Relaxed structures: Pnma Ru2Si(001) on Im-3m W(100)

4 cells of Ru2Si(001) on 8 of W(100), with [1-10] along [001]; the film is strained by −0.7% and −4.6% in the plane and +3.2% along its normal. The learned potential PET-MAD placed the film on the substrate, for up to three pairs of terminations. DFT then relaxed up to 6 Å on each side of the interface, with the rest of the substrate held and the rest of the film rigid, and the same atoms of each slab alone.

The interface (64 Ru, 32 Si and 64 W atoms), relaxed in r2SCAN+rVV10:
160
Lattice="-6.3177 0 0 -3.1589 -12.6354 0 0 0 40.32" pbc="T T F"
W -7.891 -11.056 6.964
W -4.732 -11.056 6.964
W -7.891 -7.898 6.964
W -4.732 -7.898 6.964
W -4.732 -4.739 6.964
W -1.573 -4.739 6.964
W -4.732 -1.58 6.964
W -1.573 -1.58 6.964
W -6.315 -9.476 8.359
W -3.156 -9.476 8.359
W -6.315 -6.317 8.359
W -3.156 -6.317 8.359
W -6.315 -3.158 8.359
W -3.156 -3.158 8.359
W -6.315 0.001 8.359
W -3.156 0.001 8.359
W -7.897 -11.056 10.01
W -4.738 -11.056 10.01
W -7.897 -7.897 10.01
W -4.738 -7.897 10.01
W -4.738 -4.738 10.01
W -1.579 -4.738 10.01
W -4.738 -1.579 10.01
W -1.579 -1.579 10.01
W -6.318 -9.477 11.554
W -3.159 -9.477 11.554
W -6.318 -6.318 11.554
W -3.159 -6.318 11.554
W -6.318 -3.159 11.554
W -3.159 -3.159 11.554
W -3.159 0 11.554
W 0 0 11.554
W -7.9 -11.055 13.148
W -4.743 -11.052 13.139
W -7.899 -7.894 13.14
W -4.742 -7.903 13.145
W -1.579 -4.741 13.137
W -4.736 -1.579 13.131
W -1.577 -1.582 13.148
W -4.737 -4.74 13.158
W -9.472 -12.623 14.705
W -6.321 -9.467 14.717
W -3.175 -9.48 14.725
W -6.322 -6.321 14.708
W -3.156 -6.313 14.706
W -6.309 -3.159 14.716
W -3.159 -3.167 14.713
W -3.164 -0.003 14.704
W -4.753 -1.609 16.249
W -4.808 -11.078 16.295
W -7.883 -11.024 16.3
W -7.933 -7.91 16.289
W -4.715 -7.897 16.297
W -1.563 -4.746 16.264
W -1.561 -1.577 16.295
W -4.741 -4.735 16.364
W -9.357 -12.483 17.781
W -6.387 -6.399 17.784
W -3.055 -3.189 17.827
W -3.22 -0.128 17.825
W -3.311 -9.639 17.929
W -6.242 -9.242 17.932
W -3.11 -6.288 17.857
W -6.314 -3.117 17.901
Ru -1.397 -4.757 19.212
Ru -4.667 -1.713 19.177
Ru -5.176 -11.388 19.327
Si -4.619 -7.518 19.35
Ru -5.113 -5.03 19.556
Ru -2.417 -8.368 19.823
Si -7.186 -10.273 19.922
Si -0.311 -0.629 20.023
Si -3.402 -3.68 20.299
Ru -6.724 -7.143 20.402
Ru -3.028 -10.892 20.549
Ru -2.372 -1.518 20.536
Ru -5.009 -9.14 20.982
Ru -2.783 -5.937 21.045
Ru -6.433 -2.934 20.986
Ru -7.292 -12.369 21.092
Si -6.895 -5.096 21.825
Si -5.301 -11.426 21.938
Si -4.543 -1.964 22.047
Si -3.038 -8.236 22.122
Ru -7.428 -9.688 22.2
Ru -4.988 -6.574 22.268
Ru -0.231 -0.338 22.321
Ru -2.526 -3.443 22.391
Ru -3.626 -10.291 23.177
Ru -7.56 -7.036 23.175
Ru -2.769 -0.807 23.174
Ru -5.176 -3.963 23.256
Si -5.677 -8.603 23.428
Si -7.996 -11.721 23.453
Si -3.27 -5.456 23.55
Si -0.826 -2.305 23.563
Ru -5.997 -10.855 24.359
Ru -3.65 -7.716 24.396
Ru -1.229 -4.566 24.41
Ru -5.149 -1.347 24.414
Ru -4.007 -12.445 24.891
Ru -7.955 -9.286 24.891
Ru -5.586 -6.127 24.891
Ru -3.217 -2.968 24.891
Si -3.686 -10.198 25.76
Si -7.634 -7.039 25.76
Si -5.265 -3.88 25.76
Si -2.896 -0.721 25.76
Ru -7.936 -11.832 26.068
Ru -5.567 -8.674 26.068
Ru -3.198 -5.515 26.068
Ru -0.829 -2.356 26.068
Ru -5.393 -11.364 27.006
Ru -3.024 -8.205 27.006
Ru -6.972 -5.046 27.006
Ru -4.603 -1.887 27.006
Si -7.272 -9.838 27.313
Si -4.903 -6.68 27.313
Si -2.534 -3.521 27.313
Si -0.165 -0.362 27.313
Ru -3.002 -10.749 28.184
Ru -6.95 -7.59 28.184
Ru -4.581 -4.432 28.184
Ru -2.212 -1.273 28.184
Ru -7.351 -12.327 28.681
Ru -4.982 -9.168 28.681
Ru -2.613 -6.009 28.681
Ru -6.561 -2.85 28.681
Si -5.298 -11.434 29.545
Si -2.929 -8.275 29.545
Si -6.878 -5.117 29.545
Si -4.509 -1.958 29.545
Ru -7.368 -9.785 29.912
Ru -4.998 -6.626 29.912
Ru -2.629 -3.467 29.912
Ru -0.26 -0.308 29.912
Ru -3.6 -10.27 30.787
Ru -7.548 -7.111 30.787
Ru -5.179 -3.953 30.787
Ru -2.81 -0.794 30.787
Si -7.989 -11.812 31.027
Si -5.62 -8.653 31.027
Si -3.251 -5.494 31.027
Si -0.882 -2.335 31.027
Ru -5.95 -10.922 32.009
Ru -3.581 -7.763 32.009
Ru -1.212 -4.604 32.009
Ru -5.16 -1.446 32.009
Ru -4.012 -12.463 32.502
Ru -7.961 -9.305 32.502
Ru -5.592 -6.146 32.502
Ru -3.223 -2.987 32.502
Si -3.965 -9.963 33.242
Si -7.913 -6.804 33.242
Si -5.544 -3.645 33.242
Si -3.175 -0.486 33.242
Ru -8.231 -11.623 33.358
Ru -5.861 -8.464 33.358
Ru -3.492 -5.305 33.358
Ru -1.123 -2.147 33.358

The strained slab of Pnma Ru2Si(001) alone (64 Ru and 32 Si atoms), relaxed in r2SCAN+rVV10:
96
Lattice="-6.3177 0 0 -3.1589 -12.6354 0 0 0 26.88" pbc="T T F"
Ru -5.129 -11.576 6.574
Ru -2.76 -8.418 6.574
Ru -6.709 -5.259 6.574
Ru -4.34 -2.1 6.574
Si -7.029 -10.062 6.712
Si -4.66 -6.903 6.712
Si -2.291 -3.744 6.712
Si -6.24 -0.586 6.712
Ru -2.967 -10.789 7.511
Ru -6.916 -7.63 7.511
Ru -4.547 -4.471 7.511
Ru -2.178 -1.313 7.511
Ru -7.354 -12.316 7.958
Ru -4.985 -9.157 7.958
Ru -2.616 -5.998 7.958
Ru -6.564 -2.84 7.958
Si -5.372 -11.377 8.938
Si -3.002 -8.219 8.938
Si -6.951 -5.06 8.938
Si -4.582 -1.901 8.938
Ru -7.391 -9.773 9.176
Ru -5.022 -6.614 9.176
Ru -2.653 -3.456 9.176
Ru -0.284 -0.297 9.176
Ru -3.6 -10.269 10.048
Ru -7.548 -7.11 10.048
Ru -5.179 -3.951 10.048
Ru -2.81 -0.792 10.048
Si -8.026 -11.793 10.402
Si -5.657 -8.635 10.402
Si -3.288 -5.476 10.402
Si -0.919 -2.317 10.402
Ru -6.008 -10.869 11.292
Ru -3.639 -7.71 11.292
Ru -1.27 -4.551 11.292
Ru -5.218 -1.393 11.292
Ru -4.03 -12.448 11.793
Ru -7.979 -9.289 11.793
Ru -5.61 -6.13 11.793
Ru -3.241 -2.971 11.793
Si -3.709 -10.201 12.663
Si -7.658 -7.042 12.663
Si -5.289 -3.883 12.663
Si -2.92 -0.724 12.663
Ru -7.96 -11.835 12.97
Ru -5.59 -8.677 12.97
Ru -3.221 -5.518 12.97
Ru -0.852 -2.359 12.97
Ru -5.416 -11.366 13.909
Ru -3.047 -8.208 13.909
Ru -6.996 -5.049 13.909
Ru -4.627 -1.89 13.909
Si -7.296 -9.841 14.216
Si -4.926 -6.683 14.216
Si -2.557 -3.524 14.216
Si -0.188 -0.365 14.216
Ru -3.025 -10.752 15.087
Ru -6.974 -7.593 15.087
Ru -4.605 -4.435 15.087
Ru -2.236 -1.276 15.087
Ru -7.374 -12.33 15.583
Ru -5.005 -9.171 15.583
Ru -2.636 -6.012 15.583
Ru -6.585 -2.853 15.583
Si -5.322 -11.437 16.447
Si -2.953 -8.278 16.447
Si -6.901 -5.12 16.447
Si -4.532 -1.961 16.447
Ru -7.391 -9.788 16.815
Ru -5.022 -6.629 16.815
Ru -2.653 -3.47 16.815
Ru -0.284 -0.311 16.815
Ru -3.623 -10.273 17.69
Ru -7.572 -7.114 17.69
Ru -5.203 -3.956 17.69
Ru -2.833 -0.797 17.69
Si -8.013 -11.815 17.93
Si -5.644 -8.656 17.93
Si -3.275 -5.497 17.93
Si -0.906 -2.338 17.93
Ru -5.973 -10.925 18.911
Ru -3.604 -7.766 18.911
Ru -1.235 -4.607 18.911
Ru -5.184 -1.448 18.911
Ru -4.036 -12.466 19.404
Ru -7.984 -9.308 19.404
Ru -5.615 -6.149 19.404
Ru -3.246 -2.99 19.404
Si -3.988 -9.966 20.144
Si -7.937 -6.807 20.144
Si -5.568 -3.648 20.144
Si -3.199 -0.489 20.144
Ru -8.254 -11.626 20.26
Ru -5.885 -8.467 20.26
Ru -3.516 -5.308 20.26
Ru -1.147 -2.15 20.26
